Relaxed surfaces of In3AlP4 (P-43m)

Miller indices refer to the conventional cell with roughly a = 5.8 Å. A slab's termination, or an adsorbate's site, needn't be the most stable one. Unless it was free, the lattice is the bulk crystal's, which may come from another functional.

A (100) slab with O added as an adsorbate (2 Al, 6 In, 1 O and 8 P atoms), relaxed in r2SCAN with the first 11 atoms held:
17
Lattice="5.7942 0 0 0 5.7942 0 0 0 25.9283" pbc="T T F"
In 2.897 0 7.038
P 4.663 1.568 7.341
P 1.131 4.226 7.341
Al 0 0 8.814
In 2.897 2.897 8.784
P 1.396 1.374 10.201
P 4.398 4.42 10.201
In 2.897 0 11.735
In 0 2.897 11.693
P 4.42 1.396 13.227
P 1.374 4.398 13.227
In 2.673 2.623 14.542
Al 5.752 5.79 14.668
P 1.48 1.062 16.154
O 3.204 3.903 16.17
P 4.385 4.939 16.503
In 0.388 3.197 16.668

A (100) slab with O added as an adsorbate (2 Al, 6 In, 1 O and 8 P atoms), relaxed in r2SCAN with the first 11 atoms held:
17
Lattice="5.7942 0 0 0 5.7942 0 0 0 25.9283" pbc="T T F"
In 2.897 0 7.038
P 4.663 1.568 7.341
P 1.131 4.226 7.341
Al 0 0 8.814
In 2.897 2.897 8.784
P 1.396 1.374 10.201
P 4.398 4.42 10.201
In 2.897 0 11.735
In 0 2.897 11.693
P 4.42 1.396 13.227
P 1.374 4.398 13.227
Al 5.656 5.751 14.531
In 3.015 2.848 14.757
P 1.307 1.182 16.065
P 4.19 4.736 16.064
In 0.412 3.569 16.789
O 1.589 0.001 17.043

A (100) slab with S added as an adsorbate (2 Al, 6 In, 8 P and 1 S atoms), relaxed in r2SCAN with the first 11 atoms held:
17
Lattice="5.7942 0 0 0 5.7942 0 0 0 25.9283" pbc="T T F"
In 2.897 0 7.038
P 4.663 1.568 7.341
P 1.131 4.226 7.341
Al 0 0 8.814
In 2.897 2.897 8.784
P 1.396 1.374 10.201
P 4.398 4.42 10.201
In 2.897 0 11.735
In 0 2.897 11.693
P 4.42 1.396 13.227
P 1.374 4.398 13.227
Al 0.054 0.053 14.613
In 2.802 2.799 14.643
P 4.157 4.666 15.859
P 1.56 1.113 16.166
In 5.775 2.823 16.831
S 4.486 4.428 18.009

A (100) slab (2 Al, 6 In and 8 P atoms), relaxed in r2SCAN with the first 11 atoms held:
16
Lattice="5.7942 0 0 0 5.7942 0 0 0 25.9283" pbc="T T F"
In 2.897 0 7.038
P 4.663 1.568 7.341
P 1.131 4.226 7.341
Al 0 0 8.814
In 2.897 2.897 8.784
P 1.396 1.374 10.201
P 4.398 4.42 10.201
In 2.897 0 11.735
In 0 2.897 11.693
P 4.42 1.396 13.227
P 1.374 4.398 13.227
Al 0 0 14.615
In 2.897 2.897 14.644
P 1.569 1.131 16.087
P 4.226 4.662 16.087
In 0 2.896 16.391
